Relaxed structures from a DFT study of an adlayer of CH3CH(CH2)CH3 on Al-terminated Al3Ta(110)

They can include metastable forms and reference structures, such as a clean host or a free molecule. Learned potentials proposed many of the starting structures, and made any amorphous part.

A slab (Al66C16H36Ta18), relaxed in rev-vdW-DF2 with the first 48 atoms held:
136
Lattice="10.8783 0 0 -2.7196 12.8247 0 0 0 27.5" pbc="T T F"
Al 1.36 2.138 6
Al 4.079 2.138 6
Al 6.799 2.138 6
Al 9.518 2.138 6
Al -1.36 6.412 6
Al 1.36 6.412 6
Al 4.079 6.412 6
Al 6.799 6.412 6
Al -1.36 10.687 6
Al 1.36 10.687 6
Al 4.079 10.687 6
Al 6.799 10.687 6
Al 0 0 7.36
Ta 2.72 0 7.36
Al 5.439 0 7.36
Ta 8.159 0 7.36
Ta 0 4.275 7.36
Al 2.72 4.275 7.36
Ta 5.439 4.275 7.36
Al 8.159 4.275 7.36
Al 0 8.55 7.36
Ta 2.72 8.55 7.36
Al 5.439 8.55 7.36
Ta 8.159 8.55 7.36
Al 1.36 2.138 8.72
Al 4.079 2.138 8.72
Al 6.799 2.138 8.72
Al 9.518 2.138 8.72
Al -1.36 6.412 8.72
Al 1.36 6.412 8.72
Al 4.079 6.412 8.72
Al 6.799 6.412 8.72
Al -1.36 10.687 8.72
Al 1.36 10.687 8.72
Al 4.079 10.687 8.72
Al 6.799 10.687 8.72
Ta 0 0 10.079
Al 2.72 0 10.079
Ta 5.439 0 10.079
Al 8.159 0 10.079
Al 0 4.275 10.079
Ta 2.72 4.275 10.079
Al 5.439 4.275 10.079
Ta 8.159 4.275 10.079
Ta 0 8.55 10.079
Al 2.72 8.55 10.079
Ta 5.439 8.55 10.079
Al 8.159 8.55 10.079
Al 4.082 2.133 11.4
Al 6.802 2.141 11.415
Al 9.524 2.139 11.389
Al 1.352 6.406 11.415
Al 4.067 6.406 11.387
Al 9.513 6.423 11.39
Al 1.364 10.685 11.388
Al 6.808 10.688 11.352
Al 1.361 2.131 11.486
Al 6.783 6.425 11.492
Al -1.355 10.699 11.496
Al 4.09 10.672 11.488
Ta 2.773 0.003 12.746
Ta 8.148 8.568 12.736
Ta -0.032 4.266 12.769
Ta 5.411 4.286 12.779
Ta 2.697 8.532 12.767
Ta 5.476 12.819 12.761
Al 0.06 0.015 12.985
Al 2.68 4.201 13.012
Al 8.12 4.338 13.023
Al 5.426 8.526 12.98
Al -0.027 8.604 13.019
Al 2.767 12.779 13.004
Al 6.819 10.675 13.938
Al 4.112 2.1 14.012
Al 9.488 2.162 14
Al -1.361 6.442 14.005
Al 1.319 6.404 14.047
Al 4.022 6.388 14.006
Al 1.359 10.698 14.001
Al 6.801 2.131 14.053
Al 4.091 10.689 14.34
Al 1.378 2.083 14.368
Al 6.785 6.43 14.36
Al -1.342 10.71 14.358
H 2.461 4.346 16.198
H 2.781 12.77 16.186
H 8.167 4.452 16.279
C 6.712 6.896 16.343
H 0.115 8.775 16.287
C 4.361 10.462 16.332
C -1.779 10.823 16.334
C 1.102 1.94 16.366
H 0.258 1.234 16.503
H 5.569 4.317 16.463
H 5.761 7.439 16.508
H 7.509 7.654 16.463
H 4.569 9.384 16.471
H -2.175 11.844 16.489
H 0.037 3.808 16.565
H 8.267 10.128 16.563
H 5.27 11.003 16.658
H 1.984 1.433 16.806
H 2.263 10.406 16.805
H 0.236 11.178 17.008
C 0.811 3.243 17.123
C 2.061 4.118 17.202
C 8.17 5.015 17.232
H 9.047 5.686 17.221
C 3.179 10.878 17.218
C 2.973 12.395 17.207
C -0.21 9.089 17.295
C -0.631 10.561 17.32
C 5.663 4.855 17.422
C 6.866 5.797 17.404
H 6.594 0.083 17.585
H 4.726 5.412 17.583
H -1.06 8.447 17.584
H 1.858 5.075 17.71
H 2.859 3.601 17.762
H 2.121 12.694 17.838
H 8.316 4.287 18.045
H 0.618 8.888 17.993
H 5.752 4.103 18.224
H 6.913 6.293 18.395
H 10.219 2.366 18.483
C 0.264 2.964 18.528
H 3.445 9.271 18.674
C 3.345 10.367 18.653
C -1.01 10.988 18.743
H -1.274 12.056 18.777
H 1.001 2.399 19.123
H 0.039 3.899 19.067
H -1.882 10.414 19.096
H 4.253 10.796 19.11
H 2.485 10.646 19.283
H -0.182 10.816 19.45

A slab (Al66C20H45Ta18), relaxed in rev-vdW-DF2 with the first 48 atoms held:
149
Lattice="10.8783 0 0 -2.7196 12.8247 0 0 0 27.5" pbc="T T F"
Al 1.36 2.138 6
Al 4.079 2.138 6
Al 6.799 2.138 6
Al 9.518 2.138 6
Al -1.36 6.412 6
Al 1.36 6.412 6
Al 4.079 6.412 6
Al 6.799 6.412 6
Al -1.36 10.687 6
Al 1.36 10.687 6
Al 4.079 10.687 6
Al 6.799 10.687 6
Al 0 0 7.36
Ta 2.72 0 7.36
Al 5.439 0 7.36
Ta 8.159 0 7.36
Ta 0 4.275 7.36
Al 2.72 4.275 7.36
Ta 5.439 4.275 7.36
Al 8.159 4.275 7.36
Al 0 8.55 7.36
Ta 2.72 8.55 7.36
Al 5.439 8.55 7.36
Ta 8.159 8.55 7.36
Al 1.36 2.138 8.72
Al 4.079 2.138 8.72
Al 6.799 2.138 8.72
Al 9.518 2.138 8.72
Al -1.36 6.412 8.72
Al 1.36 6.412 8.72
Al 4.079 6.412 8.72
Al 6.799 6.412 8.72
Al -1.36 10.687 8.72
Al 1.36 10.687 8.72
Al 4.079 10.687 8.72
Al 6.799 10.687 8.72
Ta 0 0 10.079
Al 2.72 0 10.079
Ta 5.439 0 10.079
Al 8.159 0 10.079
Al 0 4.275 10.079
Ta 2.72 4.275 10.079
Al 5.439 4.275 10.079
Ta 8.159 4.275 10.079
Ta 0 8.55 10.079
Al 2.72 8.55 10.079
Ta 5.439 8.55 10.079
Al 8.159 8.55 10.079
Al 1.365 2.132 11.355
Al 6.803 2.136 11.372
Al -1.359 6.416 11.386
Al 1.359 6.414 11.415
Al 4.079 6.407 11.392
Al 1.357 10.694 11.359
Al 6.792 10.687 11.368
Al 4.085 2.131 11.494
Al 9.527 2.132 11.49
Al 6.799 6.41 11.498
Al -1.365 10.694 11.494
Al 4.072 10.692 11.492
Ta 2.721 0 12.738
Ta 8.159 0.002 12.745
Ta 0.021 4.276 12.767
Ta 5.448 4.266 12.757
Ta 2.699 8.556 12.763
Ta 8.15 8.552 12.753
Al 5.436 0.018 12.977
Al 2.745 4.236 12.998
Al 8.173 4.294 13.021
Al 5.426 8.531 13.041
Al -0.024 8.596 12.997
Al -2.713 12.805 12.972
Al 1.387 2.122 13.952
Al 6.824 2.143 13.979
Al -1.33 6.447 14.003
Al 1.368 6.416 14.041
Al 4.065 6.381 14.01
Al 1.336 10.707 13.956
Al 6.78 10.684 13.97
Al 4.091 2.13 14.344
Al 9.546 2.109 14.317
Al 6.796 6.404 14.332
Al -1.376 10.68 14.344
Al 4.076 10.713 14.328
H 2.669 4.259 16.01
H 0.244 1.622 16.345
C 10.028 1.797 16.271
C 7.096 6.312 16.337
H 0.501 9.033 16.293
C -1.547 10.924 16.345
C 3.626 10.887 16.298
H 2.569 11.219 16.332
C 4.21 1.933 16.359
H 7.663 3.297 16.423
H 4.535 7.481 16.434
H 9.564 0.83 16.542
H 8.188 6.19 16.49
H 6.389 11.041 16.544
H -2.036 11.911 16.46
H 5.136 1.36 16.562
H 4.584 12.788 16.647
H 3.377 1.278 16.685
H 6.64 5.374 16.702
H 6.827 8.439 16.671
H 3.616 9.863 16.718
H 8.619 10.176 16.742
H 0.498 11.525 16.689
H 5.002 3.893 16.786
H 10.044 3.845 16.969
C 2.874 3.966 17.055
C 4.207 3.228 17.183
C 6.596 7.487 17.191
C -0.264 10.887 17.187
C 4.451 11.828 17.187
C 9.629 2.869 17.294
C 0.288 9.464 17.289
C 8.11 3 17.389
H 2.042 3.321 17.386
C 5.082 7.404 17.391
C 5.834 11.252 17.477
H 7.661 2.037 17.685
H 2.851 4.881 17.668
H -0.449 8.806 17.78
H 4.81 6.443 17.858
H 1.221 9.428 17.873
H 4.708 8.212 18.04
H 5.751 10.302 18.029
H 7.811 3.757 18.131
H 6.454 11.94 18.074
H 2.732 12.57 18.323
H 8.395 7.598 18.428
C 3.721 12.122 18.504
H -0.855 12.515 18.521
H 0.422 2.445 18.649
C 7.304 7.517 18.552
C -0.498 11.475 18.584
C 10.205 2.547 18.68
C 4.514 2.953 18.66
H 5.481 2.443 18.782
H 9.793 1.594 19.053
H 3.736 2.307 19.1
H 7.096 6.591 19.113
H -1.262 10.89 19.123
H 3.569 11.189 19.073
H 4.298 12.814 19.141
H 4.546 3.888 19.245
H 6.968 8.369 19.166
H 0.425 11.466 19.186
H 9.957 3.333 19.412

A slab (Al66C20H45Ta18), relaxed in rev-vdW-DF2 with the first 48 atoms held:
149
Lattice="10.8783 0 0 -2.7196 12.8247 0 0 0 27.5" pbc="T T F"
Al 1.36 2.138 6
Al 4.079 2.138 6
Al 6.799 2.138 6
Al 9.518 2.138 6
Al -1.36 6.412 6
Al 1.36 6.412 6
Al 4.079 6.412 6
Al 6.799 6.412 6
Al -1.36 10.687 6
Al 1.36 10.687 6
Al 4.079 10.687 6
Al 6.799 10.687 6
Al 0 0 7.36
Ta 2.72 0 7.36
Al 5.439 0 7.36
Ta 8.159 0 7.36
Ta 0 4.275 7.36
Al 2.72 4.275 7.36
Ta 5.439 4.275 7.36
Al 8.159 4.275 7.36
Al 0 8.55 7.36
Ta 2.72 8.55 7.36
Al 5.439 8.55 7.36
Ta 8.159 8.55 7.36
Al 1.36 2.138 8.72
Al 4.079 2.138 8.72
Al 6.799 2.138 8.72
Al 9.518 2.138 8.72
Al -1.36 6.412 8.72
Al 1.36 6.412 8.72
Al 4.079 6.412 8.72
Al 6.799 6.412 8.72
Al -1.36 10.687 8.72
Al 1.36 10.687 8.72
Al 4.079 10.687 8.72
Al 6.799 10.687 8.72
Ta 0 0 10.079
Al 2.72 0 10.079
Ta 5.439 0 10.079
Al 8.159 0 10.079
Al 0 4.275 10.079
Ta 2.72 4.275 10.079
Al 5.439 4.275 10.079
Ta 8.159 4.275 10.079
Ta 0 8.55 10.079
Al 2.72 8.55 10.079
Ta 5.439 8.55 10.079
Al 8.159 8.55 10.079
Al 1.365 2.135 11.374
Al 6.801 2.136 11.361
Al -1.359 6.417 11.377
Al 1.358 6.415 11.416
Al 4.076 6.404 11.396
Al 1.355 10.692 11.359
Al 6.792 10.688 11.369
Al 4.087 2.128 11.49
Al 9.523 2.138 11.491
Al 6.799 6.408 11.494
Al -1.368 10.695 11.493
Al 4.072 10.691 11.493
Ta 8.155 0.01 12.741
Ta 0 12.819 12.741
Ta 0.02 4.283 12.771
Ta 5.447 4.26 12.754
Ta 2.698 8.559 12.763
Ta 8.149 8.551 12.75
Al 5.437 0.003 12.964
Al 2.744 4.226 13.021
Al 8.172 4.296 12.992
Al 5.427 8.532 13.049
Al -0.024 8.604 12.991
Al 8.158 12.82 13
Al 1.375 2.121 13.987
Al 6.81 2.14 13.96
Al 1.377 6.42 14.039
Al 4.069 6.381 14.019
Al -1.331 6.457 13.99
Al 1.337 10.707 13.96
Al 6.779 10.689 13.967
Al 4.074 2.102 14.325
Al 9.533 2.148 14.328
Al 6.797 6.393 14.32
Al -1.386 10.682 14.344
Al 4.08 10.706 14.336
H 0.384 8.866 16.201
C 4.419 1.912 16.314
C 9.532 1.896 16.332
H 2.724 4.103 16.297
H -0.494 4.535 16.304
C 7.268 6.247 16.293
C 3.676 10.87 16.316
H 9.582 0.795 16.426
H 5.334 1.295 16.419
H 5.218 3.912 16.439
H 8.371 6.16 16.375
H 4.761 7.551 16.413
C -1.473 10.928 16.352
H 2.626 11.219 16.369
H 6.441 10.964 16.514
H -1.868 11.957 16.48
H 0.625 11.35 16.604
H 4.676 12.753 16.646
H 8.54 2.185 16.736
H 0.732 2.393 16.655
H 6.875 5.285 16.677
H 7.092 8.36 16.717
H 3.658 9.845 16.731
H 3.604 1.314 16.768
H 8.647 10.246 16.779
C 4.59 3.243 17.062
C -0.164 10.775 17.137
C -0.244 2.551 17.172
C 6.806 7.402 17.196
C 0.273 9.309 17.206
C 4.533 11.797 17.188
C 3.237 3.927 17.259
C -0.469 4.056 17.297
C 5.287 7.387 17.371
C 5.909 11.197 17.457
H -0.484 8.715 17.747
H 1.235 9.196 17.73
H 9.443 4.254 17.791
H 3.337 4.899 17.768
H 4.959 6.415 17.774
H 2.578 3.293 17.875
H 0.323 4.542 17.889
H 5.821 10.254 18.02
H 6.552 11.88 18.032
H 4.947 8.171 18.066
H 6.303 2.613 18.266
H 2.853 12.582 18.35
C 5.304 3.057 18.405
H 0.072 0.824 18.477
H 8.589 7.358 18.461
C -0.272 11.369 18.545
C 3.835 12.115 18.517
H -0.511 12.443 18.505
C -0.134 1.902 18.556
C 7.493 7.34 18.566
H 5.43 4.018 18.931
H 9.797 2.025 19.109
H 4.727 2.385 19.062
H 7.223 6.409 19.091
H -1.072 10.866 19.113
H 0.67 11.249 19.106
H 3.676 11.191 19.098
H 4.438 12.803 19.133
H 0.668 2.36 19.157
H 7.198 8.189 19.204

A slab (Al66C20H45Ta18), relaxed in rev-vdW-DF2 with the first 48 atoms held:
149
Lattice="10.8783 0 0 -2.7196 12.8247 0 0 0 27.5" pbc="T T F"
Al 1.36 2.138 6
Al 4.079 2.138 6
Al 6.799 2.138 6
Al 9.518 2.138 6
Al -1.36 6.412 6
Al 1.36 6.412 6
Al 4.079 6.412 6
Al 6.799 6.412 6
Al -1.36 10.687 6
Al 1.36 10.687 6
Al 4.079 10.687 6
Al 6.799 10.687 6
Al 0 0 7.36
Ta 2.72 0 7.36
Al 5.439 0 7.36
Ta 8.159 0 7.36
Ta 0 4.275 7.36
Al 2.72 4.275 7.36
Ta 5.439 4.275 7.36
Al 8.159 4.275 7.36
Al 0 8.55 7.36
Ta 2.72 8.55 7.36
Al 5.439 8.55 7.36
Ta 8.159 8.55 7.36
Al 1.36 2.138 8.72
Al 4.079 2.138 8.72
Al 6.799 2.138 8.72
Al 9.518 2.138 8.72
Al -1.36 6.412 8.72
Al 1.36 6.412 8.72
Al 4.079 6.412 8.72
Al 6.799 6.412 8.72
Al -1.36 10.687 8.72
Al 1.36 10.687 8.72
Al 4.079 10.687 8.72
Al 6.799 10.687 8.72
Ta 0 0 10.079
Al 2.72 0 10.079
Ta 5.439 0 10.079
Al 8.159 0 10.079
Al 0 4.275 10.079
Ta 2.72 4.275 10.079
Al 5.439 4.275 10.079
Ta 8.159 4.275 10.079
Ta 0 8.55 10.079
Al 2.72 8.55 10.079
Ta 5.439 8.55 10.079
Al 8.159 8.55 10.079
Al 1.365 2.132 11.363
Al 6.803 2.136 11.366
Al -1.359 6.417 11.388
Al 1.358 6.414 11.415
Al 4.077 6.407 11.389
Al 1.355 10.694 11.358
Al 6.793 10.687 11.368
Al 4.084 2.13 11.494
Al 9.527 2.134 11.49
Al 6.799 6.41 11.496
Al -1.366 10.694 11.496
Al 4.071 10.693 11.492
Ta 8.159 0.004 12.743
Ta 5.448 4.267 12.749
Ta 0.001 12.822 12.744
Ta 0.02 4.276 12.769
Ta 2.698 8.557 12.763
Ta 8.148 8.551 12.754
Al 5.436 0.018 12.973
Al 2.745 4.236 13.001
Al 8.172 4.297 13.018
Al 5.424 8.533 13.041
Al -0.024 8.594 12.993
Al -2.714 12.809 12.982
Al 1.391 2.121 13.965
Al 6.825 2.142 13.967
Al -1.334 6.447 14.007
Al 1.367 6.415 14.042
Al 4.06 6.384 14.005
Al 1.338 10.707 13.956
Al 6.78 10.684 13.968
Al 4.096 2.142 14.344
Al 9.541 2.115 14.319
Al 6.79 6.404 14.329
Al -1.373 10.678 14.348
Al 4.076 10.717 14.326
H 2.629 4.153 16.078
H 0.56 9.029 16.203
C 9.943 1.836 16.291
C 4.321 1.915 16.345
C 7.015 6.274 16.34
C 3.619 10.901 16.296
H 2.564 11.244 16.328
H 0.152 1.641 16.388
H 7.542 3.259 16.449
H 4.529 7.58 16.429
C -1.562 10.857 16.354
H 4.492 0.83 16.49
H 8.089 6.061 16.518
H 6.392 11.097 16.489
H -2.041 11.845 16.502
H 9.451 0.889 16.575
H 5.252 2.422 16.662
H 6.475 5.371 16.678
H 6.872 8.415 16.666
H 3.596 9.878 16.716
H 8.583 10.103 16.699
H 4.558 12.807 16.661
H 0.451 11.467 16.836
H 9.916 3.918 16.891
H 2.254 1.847 16.962
C 2.926 3.889 17.108
C 6.586 7.48 17.189
C 0.281 9.351 17.223
C -0.31 10.764 17.236
C 4.453 11.834 17.185
C 3.178 2.387 17.258
C 9.545 2.945 17.276
H 3.847 4.451 17.341
C 8.026 3.029 17.416
C 5.07 7.487 17.389
C 5.849 11.274 17.436
H -0.461 8.627 17.603
H 7.618 2.07 17.777
H 2.132 4.241 17.786
H 4.743 6.55 17.87
H 1.182 9.281 17.852
H 4.743 8.322 18.027
H 5.795 10.31 17.967
H 6.468 11.959 18.038
H 7.725 3.817 18.123
H 8.388 7.494 18.427
H 2.753 12.531 18.37
C 3.75 12.094 18.523
H 0.4 2.663 18.58
C 7.294 7.478 18.55
C 3.468 2.048 18.725
C 10.183 2.712 18.652
C -0.623 11.191 18.675
H -1.036 12.212 18.706
H 3.612 0.967 18.866
H 9.832 1.758 19.08
H 4.389 2.557 19.056
H 7.032 6.57 19.119
H -1.371 10.513 19.119
H 3.625 11.149 19.079
H 7.008 8.352 19.158
H 4.33 12.784 19.158
H 0.278 11.165 19.311
H 2.648 2.371 19.386
H 9.921 3.517 19.358

A slab (Al66C20H45Ta18), relaxed in rev-vdW-DF2 with the first 48 atoms held:
149
Lattice="10.8783 0 0 -2.7196 12.8247 0 0 0 27.5" pbc="T T F"
Al 1.36 2.138 6
Al 4.079 2.138 6
Al 6.799 2.138 6
Al 9.518 2.138 6
Al -1.36 6.412 6
Al 1.36 6.412 6
Al 4.079 6.412 6
Al 6.799 6.412 6
Al -1.36 10.687 6
Al 1.36 10.687 6
Al 4.079 10.687 6
Al 6.799 10.687 6
Al 0 0 7.36
Ta 2.72 0 7.36
Al 5.439 0 7.36
Ta 8.159 0 7.36
Ta 0 4.275 7.36
Al 2.72 4.275 7.36
Ta 5.439 4.275 7.36
Al 8.159 4.275 7.36
Al 0 8.55 7.36
Ta 2.72 8.55 7.36
Al 5.439 8.55 7.36
Ta 8.159 8.55 7.36
Al 1.36 2.138 8.72
Al 4.079 2.138 8.72
Al 6.799 2.138 8.72
Al 9.518 2.138 8.72
Al -1.36 6.412 8.72
Al 1.36 6.412 8.72
Al 4.079 6.412 8.72
Al 6.799 6.412 8.72
Al -1.36 10.687 8.72
Al 1.36 10.687 8.72
Al 4.079 10.687 8.72
Al 6.799 10.687 8.72
Ta 0 0 10.079
Al 2.72 0 10.079
Ta 5.439 0 10.079
Al 8.159 0 10.079
Al 0 4.275 10.079
Ta 2.72 4.275 10.079
Al 5.439 4.275 10.079
Ta 8.159 4.275 10.079
Ta 0 8.55 10.079
Al 2.72 8.55 10.079
Ta 5.439 8.55 10.079
Al 8.159 8.55 10.079
Al 1.363 2.133 11.366
Al 6.805 2.138 11.366
Al -1.358 6.42 11.399
Al 1.362 6.411 11.419
Al 4.077 6.409 11.375
Al 1.354 10.689 11.359
Al 6.797 10.689 11.369
Al 4.087 2.129 11.489
Al 9.524 2.135 11.493
Al 6.797 6.418 11.492
Al -1.367 10.695 11.495
Al 4.073 10.688 11.49
Ta 5.447 4.268 12.746
Ta 0.001 12.823 12.735
Ta 5.438 12.822 12.744
Ta 0.021 4.27 12.767
Ta 2.701 8.547 12.766
Ta 8.15 8.56 12.762
Al 5.438 0.003 12.977
Al 2.746 4.215 13.011
Al 8.168 4.296 13.032
Al 5.424 8.545 12.998
Al -0.024 8.588 13.01
Al -2.718 12.815 12.983
Al 1.375 2.117 13.969
Al 6.808 2.14 13.963
Al -1.35 6.44 14.026
Al 1.348 6.408 14.047
Al 4.046 6.382 13.989
Al 1.345 10.704 13.955
Al 6.791 10.687 13.975
Al 4.079 2.096 14.329
Al 9.52 2.14 14.331
Al 6.802 6.44 14.305
Al -1.365 10.69 14.343
Al 4.079 10.711 14.336
C 6.19 6.444 16.248
C 4.325 1.857 16.325
C 9.686 1.94 16.337
H 2.98 4.279 16.251
H 9.047 4.618 16.265
H 5.107 6.195 16.264
H 0.469 8.99 16.279
C 3.801 10.762 16.342
C -1.419 11.041 16.336
H 5.143 1.118 16.44
H 6.532 11.342 16.433
H -1.792 12.083 16.396
H 10.269 1.006 16.461
H 5.402 3.711 16.527
H 6.171 8.586 16.536
H 2.712 10.895 16.478
H 0.356 3.431 16.589
H 0.672 11.503 16.593
H 4.499 12.787 16.639
H 3.423 1.368 16.743
H 6.665 5.553 16.707
H 8.555 7.837 16.685
H 4.011 9.744 16.723
H 8.685 1.716 16.755
H -2.19 10.408 16.807
C -0.546 3.079 17.133
C 4.647 3.14 17.102
C 6.42 7.68 17.125
C -0.113 10.929 17.134
C 3.401 4.017 17.239
C 4.535 11.819 17.182
C 9.377 4.265 17.257
C 0.355 9.476 17.265
C 6 11.457 17.396
C 7.881 7.784 17.556
H 2.617 3.482 17.8
H 8.474 3.975 17.823
H 3.619 4.955 17.774
H -1.031 5.114 17.779
H -0.377 8.888 17.84
H 1.325 9.41 17.783
H 6.09 10.504 17.94
H 6.536 12.232 17.965
H 4.44 7.632 18.058
H 8.167 6.905 18.156
H 8.053 8.682 18.17
H 0.623 1.777 18.445
H 6.181 2.264 18.388
C 5.502 7.648 18.354
H 2.803 12.349 18.409
H -0.522 12.633 18.442
C -0.1 2.604 18.521
C 5.25 2.845 18.48
C -0.259 11.566 18.522
C 3.844 12.019 18.538
H 5.482 3.777 19.022
H 5.698 6.743 18.953
H 5.659 8.523 19.005
H 9.912 2.239 19.098
H 4.549 2.259 19.097
H 0.37 3.419 19.096
H -1.061 11.064 19.089
H 3.833 11.072 19.104
H 0.671 11.485 19.106
H 4.367 12.773 19.149

A slab (Al66C24H54Ta18), relaxed in rev-vdW-DF2 with the first 48 atoms held:
162
Lattice="10.8783 0 0 -2.7196 12.8247 0 0 0 27.5" pbc="T T F"
Al 1.36 2.138 6
Al 4.079 2.138 6
Al 6.799 2.138 6
Al 9.518 2.138 6
Al -1.36 6.412 6
Al 1.36 6.412 6
Al 4.079 6.412 6
Al 6.799 6.412 6
Al -1.36 10.687 6
Al 1.36 10.687 6
Al 4.079 10.687 6
Al 6.799 10.687 6
Al 0 0 7.36
Ta 2.72 0 7.36
Al 5.439 0 7.36
Ta 8.159 0 7.36
Ta 0 4.275 7.36
Al 2.72 4.275 7.36
Ta 5.439 4.275 7.36
Al 8.159 4.275 7.36
Al 0 8.55 7.36
Ta 2.72 8.55 7.36
Al 5.439 8.55 7.36
Ta 8.159 8.55 7.36
Al 1.36 2.138 8.72
Al 4.079 2.138 8.72
Al 6.799 2.138 8.72
Al 9.518 2.138 8.72
Al -1.36 6.412 8.72
Al 1.36 6.412 8.72
Al 4.079 6.412 8.72
Al 6.799 6.412 8.72
Al -1.36 10.687 8.72
Al 1.36 10.687 8.72
Al 4.079 10.687 8.72
Al 6.799 10.687 8.72
Ta 0 0 10.079
Al 2.72 0 10.079
Ta 5.439 0 10.079
Al 8.159 0 10.079
Al 0 4.275 10.079
Ta 2.72 4.275 10.079
Al 5.439 4.275 10.079
Ta 8.159 4.275 10.079
Ta 0 8.55 10.079
Al 2.72 8.55 10.079
Ta 5.439 8.55 10.079
Al 8.159 8.55 10.079
Al 1.364 2.145 11.381
Al 4.082 2.136 11.37
Al 4.072 6.42 11.365
Al 9.509 6.413 11.359
Al 1.371 10.685 11.359
Al 6.805 10.687 11.369
Al 6.792 2.123 11.469
Al 9.521 2.132 11.483
Al 1.347 6.425 11.486
Al 6.794 6.408 11.503
Al -1.349 10.686 11.491
Al 4.093 10.684 11.501
Ta -0.017 4.283 12.738
Ta 5.393 4.271 12.744
Ta 8.164 8.545 12.745
Ta 2.72 8.562 12.749
Ta 5.473 12.817 12.737
Ta 2.754 0.003 12.756
Al 0.027 0.015 13.016
Al 2.678 4.34 12.997
Al 0.001 8.547 12.996
Al 5.441 8.559 13.009
Al 2.77 12.81 12.962
Al 8.122 4.185 13.065
Al 9.488 6.398 13.944
Al 1.376 2.176 13.992
Al 4.043 2.167 13.962
Al 4.063 6.418 13.959
Al 1.397 10.678 13.954
Al 6.822 10.695 13.962
Al 6.738 2.078 14.308
Al 9.565 2.129 14.317
Al 1.348 6.426 14.319
Al 6.781 6.392 14.343
Al -1.329 10.708 14.338
Al 4.138 10.728 14.386
H 5.29 0.935 16.163
H 1.278 1.288 16.235
C 6.193 1.578 16.213
H 4.591 3.898 16.212
C 9.46 2.086 16.342
C 1.013 6.354 16.31
C 6.585 6.734 16.327
H 5.99 7.669 16.33
C -1.312 10.446 16.345
H 0.275 5.541 16.424
H 3.445 7.691 16.386
C 3.836 10.717 16.397
H 6.54 11.447 16.433
H 0.614 12.422 16.449
H 7.005 0.891 16.502
H -1.842 9.486 16.473
H 0.778 9.87 16.482
H 2.981 10.036 16.544
H 9.14 1.06 16.585
H 8.593 2.729 16.571
H 8.74 5.027 16.595
H 0.502 7.285 16.628
H 8.561 7.551 16.643
H 3.452 11.732 16.605
H 2.818 5.266 16.777
H 5.936 5.958 16.775
H -1.967 11.213 16.796
H 0.137 3.462 16.954
C 0.027 10.414 17.101
C 0.863 1.46 17.248
H 3.809 2.641 17.214
C 4.652 3.356 17.17
H 6.783 3.388 17.241
C 2.216 6.08 17.226
C 7.833 6.926 17.201
H 5.292 9.358 17.225
C -0.266 2.481 17.272
C 5.985 2.628 17.314
C 3.091 7.319 17.364
C 4.909 10.371 17.443
C 6.083 11.344 17.434
C 0.556 11.821 17.373
C 8.501 5.593 17.513
H 0.495 0.48 17.595
H 5.743 12.347 17.739
H 2.503 8.13 17.822
H 1.557 11.791 17.829
H 1.701 1.761 17.895
H 4.505 4.088 17.98
H 3.973 7.135 17.997
H 7.824 4.971 18.122
H 9.434 5.731 18.079
H 6.876 11.031 18.132
H -0.117 12.344 18.069
H -0.408 8.603 18.257
H 7.12 8.669 18.319
C -0.098 9.646 18.423
C 7.495 7.653 18.509
H 1.171 4.692 18.558
C 1.77 5.611 18.617
C 6.086 1.981 18.702
C 10.11 2.604 18.72
H 5.299 1.218 18.827
H 7.06 1.487 18.841
H 9.305 3.345 18.812
H 3.461 9.665 18.939
C 4.311 10.356 18.859
H 0.856 9.638 18.975
H 9.713 1.632 19.061
H 1.154 6.386 19.103
H 6.714 7.101 19.06
H -0.857 10.123 19.067
H 3.954 11.365 19.128
H 8.377 7.734 19.164
H 2.637 5.413 19.27
H 0.043 2.89 19.408
H 5.965 2.728 19.503
H 5.065 10.056 19.606
